Relaxed structures: Fm-3m LaMg3(100) on R-3m AgInO2(01-12)

4 cells of LaMg3(100) on 5 of AgInO2(01-12), with [001] along [20-2-1]; the film is strained by −1.5% and −1.9% in the plane and +1.9% along its normal. The learned potential PET-MAD placed the film on the substrate, for up to three pairs of terminations. DFT then relaxed up to 6 Å on each side of the interface, with the rest of the substrate held and the rest of the film rigid, and the same atoms of each slab alone.

The interface (45 Ag, 45 In, 16 La, 48 Mg and 90 O atoms), relaxed in r2SCAN+rVV10:
244
Lattice="3.2755 6.5816 0 -13.1019 6.5816 0 0 0 51.2" pbc="T T F"
O -3.276 2.051 6.719
O -0.001 2.051 6.719
O -9.827 8.633 6.719
O -6.552 8.633 6.719
O -3.276 8.633 6.719
Ag 0.001 0.081 7.411
In -4.914 3.17 7.357
In -1.638 3.17 7.357
Ag -9.826 6.663 7.411
Ag -6.55 6.663 7.411
Ag -3.275 6.663 7.411
Ag 0.001 6.663 7.411
In -11.465 9.751 7.357
In -8.189 9.751 7.357
In -4.914 9.751 7.357
O -6.551 4.594 7.82
O -3.276 4.594 7.82
O 0 4.594 7.82
O -9.826 11.176 7.82
O -6.551 11.176 7.82
O -4.913 2.88 9.489
O -1.638 2.88 9.489
O -11.464 9.462 9.489
O -8.189 9.462 9.489
O -4.913 9.462 9.489
In -6.551 4.196 9.992
In -3.275 4.196 9.992
In 0 4.196 9.992
In -9.826 10.778 9.992
In -6.551 10.778 9.992
Ag -1.635 0.893 10.076
Ag -11.461 7.475 10.076
Ag -8.186 7.475 10.076
Ag -4.911 7.475 10.076
Ag -1.635 7.475 10.076
O -8.188 5.473 10.607
O -4.913 5.473 10.607
O -1.637 5.473 10.607
O 1.638 5.473 10.607
O -8.188 12.055 10.607
O -6.551 3.678 12.12
O -3.276 3.678 12.12
O 0 3.678 12.12
O -9.826 10.26 12.12
O -6.551 10.26 12.12
Ag -3.276 1.691 12.716
Ag 0 1.691 12.716
In -8.189 4.982 12.716
In -4.913 4.982 12.716
In -1.638 4.982 12.716
In 1.638 4.982 12.716
Ag -9.826 8.273 12.716
Ag -6.551 8.273 12.716
Ag -3.276 8.273 12.716
In -8.189 11.564 12.716
O -9.826 6.286 13.312
O -6.551 6.286 13.312
O -3.276 6.286 13.312
O 0 6.286 13.312
O -9.826 12.868 13.312
O -8.189 4.493 14.837
O -4.913 4.493 14.837
O -1.638 4.493 14.837
O 1.638 4.493 14.837
O -8.189 11.075 14.837
Ag -4.913 2.506 15.433
Ag -1.638 2.506 15.433
In -9.826 5.797 15.433
In -6.551 5.797 15.433
In -3.276 5.797 15.433
In 0 5.797 15.433
Ag -11.464 9.088 15.433
Ag -8.189 9.088 15.433
Ag -4.913 9.088 15.433
In -9.826 12.379 15.433
O -11.464 7.101 16.029
O -8.189 7.101 16.029
O -4.913 7.101 16.029
O -1.638 7.101 16.029
O 1.638 7.101 16.029
O -9.826 5.309 17.554
O -6.551 5.309 17.554
O -3.276 5.309 17.554
O 0 5.309 17.554
O -9.826 11.89 17.554
Ag -6.551 3.322 18.15
Ag -3.276 3.321 18.15
Ag 0 3.321 18.15
In -11.464 6.612 18.15
In -8.189 6.612 18.15
In -4.913 6.612 18.15
In -1.638 6.612 18.15
In 1.638 6.612 18.15
Ag -9.826 9.903 18.15
Ag -6.551 9.903 18.15
O 0 1.334 18.746
O -9.826 7.916 18.746
O -6.551 7.916 18.746
O -3.276 7.916 18.746
O 0 7.916 18.746
O -11.464 6.124 20.271
O -8.189 6.124 20.271
O -4.913 6.123 20.271
O -1.638 6.124 20.271
O 1.638 6.123 20.271
In 0 0.846 20.867
Ag -8.189 4.137 20.867
Ag -4.913 4.136 20.867
Ag -1.638 4.136 20.867
Ag 1.638 4.136 20.867
In -9.826 7.427 20.867
In -6.551 7.427 20.867
In -3.276 7.427 20.867
In 0 7.427 20.867
Ag -8.189 10.718 20.867
O -1.638 2.15 21.463
O -11.464 8.731 21.463
O -8.189 8.731 21.463
O -4.913 8.731 21.463
O -1.638 8.731 21.463
O 0 0.357 22.988
O -9.826 6.939 22.988
O -6.551 6.939 22.988
O -3.275 6.939 22.988
O 0 6.939 22.988
In -1.638 1.661 23.584
Ag -9.826 4.952 23.584
Ag -6.551 4.952 23.584
Ag -3.276 4.952 23.584
Ag 0 4.952 23.584
In -11.464 8.242 23.584
In -8.189 8.242 23.584
In -4.913 8.242 23.584
In -1.638 8.242 23.584
Ag -9.826 11.533 23.584
O -3.276 2.965 24.18
O 0 2.965 24.18
O -9.826 9.546 24.18
O -6.551 9.546 24.18
O -3.276 9.546 24.18
O -8.135 7.615 25.637
O -1.62 1.236 25.716
O -11.549 7.678 25.675
O -4.883 7.656 25.713
O -1.584 7.749 25.7
Ag 1.74 5.743 25.903
Ag -8.237 12.102 25.902
Ag -8.279 5.503 26.036
Ag -1.612 5.743 26.131
Ag -4.986 5.647 26.228
In 0.018 2.53 26.316
In -9.829 8.807 26.325
In -6.562 8.906 26.312
In -3.218 8.935 26.33
In -3.26 2.476 26.357
O 1.77 3.747 26.608
O -8.229 10.133 26.849
O -1.648 3.833 26.858
O -4.906 10.11 26.916
O -4.939 3.715 27.009
Ag -12.924 6.557 28.136
Ag -10.134 6.421 28.194
Ag -7.348 6.548 28.431
O -3.062 2.024 28.475
O 0.154 2.602 28.552
In 1.544 4.479 28.59
O -3.02 8.387 28.642
O -6.629 8.725 28.841
In -8.165 10.526 28.927
In -1.692 3.66 29.026
In -4.729 9.6 28.97
In -4.881 3.596 29.201
O -10.152 9.607 29.385
O -6.83 4.645 29.51
Mg 0.638 7.155 29.606
Mg -2.426 7.062 29.94
Mg -11.793 8.448 29.954
Ag -9.077 7.261 30.518
Ag 2.804 6.148 30.752
O -0.741 6.636 30.886
Mg -6.794 8.596 30.878
O -5.036 9.463 31.15
Mg 0.127 4.743 31.309
Mg -7.686 4.85 31.259
Mg -11.037 5.617 31.317
Mg -9.896 9.868 31.365
O -3.536 6.645 31.499
O 1.213 3.082 31.585
La -3.247 4.538 32.048
Mg -0.583 7.165 32.84
La -4.086 8.386 32.873
Mg 0.791 2.149 33.256
La -8.922 7.124 33.541
La 2.492 5.492 33.665
Mg -7.518 10.365 33.654
Mg -6.01 5.46 33.75
Mg -0.514 4.626 34.849
Mg -1.853 1.741 34.994
Mg -4.805 2.969 34.998
Mg -3.267 6.086 35.248
Mg -8.234 4.393 35.272
Mg -11.409 6.32 35.378
Mg -6.423 8.001 35.352
Mg -9.895 9.517 35.393
La 0.762 2.161 37.189
Mg -2.513 3.806 37.189
La -5.789 5.452 37.189
Mg 2.4 5.452 37.189
Mg -9.064 7.097 37.189
La -0.876 7.097 37.189
Mg -4.151 8.743 37.189
La -7.427 10.388 37.189
Mg -1.695 1.338 39.093
Mg -4.97 2.984 39.093
Mg -8.245 4.629 39.093
Mg -0.057 4.629 39.093
Mg -11.521 6.275 39.093
Mg -3.332 6.274 39.093
Mg -6.608 7.92 39.093
Mg -9.883 9.565 39.093
La -2.515 3.808 40.932
La 2.398 5.453 40.932
La -9.066 7.098 40.932
La -4.153 8.744 40.932
Mg 0.763 2.16 40.985
Mg -5.788 5.45 40.985
Mg -0.875 7.096 40.985
Mg -7.426 10.387 40.985
Mg -1.695 1.338 42.845
Mg -8.246 4.629 42.845
Mg -3.332 6.274 42.845
Mg -9.883 9.565 42.845
Mg -4.97 2.987 42.85
Mg -0.056 4.633 42.85
Mg -11.521 6.278 42.85
Mg -6.607 7.923 42.85
Mg -2.51 3.805 44.553
Mg 2.403 5.45 44.553
Mg -9.061 7.096 44.553
Mg -4.148 8.741 44.553
La 0.761 2.163 44.824
La -5.79 5.454 44.824
La -0.877 7.099 44.824
La -7.428 10.39 44.824

The strained slab of Fm-3m LaMg3(100) alone (16 La and 48 Mg atoms), relaxed in r2SCAN+rVV10:
64
Lattice="3.2755 6.5816 0 -13.1019 6.5816 0 0 0 26.88" pbc="T T F"
Mg -1.15 0.81 6.73
Mg -4.428 2.454 6.725
Mg -7.701 4.101 6.73
Mg 0.486 4.099 6.725
Mg -10.979 5.745 6.725
Mg -2.788 5.746 6.73
Mg -6.065 7.39 6.725
Mg -9.339 9.037 6.73
Mg -5.246 4.923 8.728
Mg -0.332 6.568 8.728
Mg -11.796 8.213 8.728
Mg -6.883 9.859 8.728
La -1.971 3.278 8.796
La -8.522 6.569 8.796
La -3.608 8.214 8.796
La -10.159 11.505 8.796
Mg -1.152 0.81 10.642
Mg -4.427 2.455 10.649
Mg -7.703 4.101 10.642
Mg 0.486 4.1 10.649
Mg -10.978 5.746 10.649
Mg -2.79 5.747 10.642
Mg -6.065 7.391 10.649
Mg -9.341 9.037 10.642
Mg -1.971 3.278 12.499
La -5.247 4.923 12.499
Mg -8.522 6.569 12.499
La -0.333 6.569 12.499
La -11.798 8.214 12.499
Mg -3.609 8.214 12.499
La -6.884 9.86 12.499
Mg -10.16 11.505 12.499
Mg -1.152 0.81 14.403
Mg -4.428 2.455 14.403
Mg -7.703 4.101 14.403
Mg 0.485 4.101 14.403
Mg -10.979 5.746 14.403
Mg -2.79 5.746 14.403
Mg -6.066 7.392 14.403
Mg -9.341 9.037 14.403
La -1.973 3.279 16.242
La -8.524 6.57 16.242
La -3.611 8.216 16.242
La -10.162 11.506 16.242
Mg -5.246 4.922 16.295
Mg -0.333 6.567 16.295
Mg -11.797 8.213 16.295
Mg -6.884 9.858 16.295
Mg -1.152 0.81 18.155
Mg -4.427 2.459 18.16
Mg -7.703 4.1 18.155
Mg 0.486 4.104 18.16
Mg -10.978 5.75 18.16
Mg -2.79 5.746 18.155
Mg -6.065 7.395 18.16
Mg -9.341 9.037 18.155
Mg -1.968 3.277 19.863
Mg -8.519 6.568 19.863
Mg -3.606 8.213 19.863
Mg -10.157 11.504 19.863
La -5.248 4.925 20.134
La -0.334 6.571 20.134
La -11.798 8.216 20.134
La -6.885 9.862 20.134
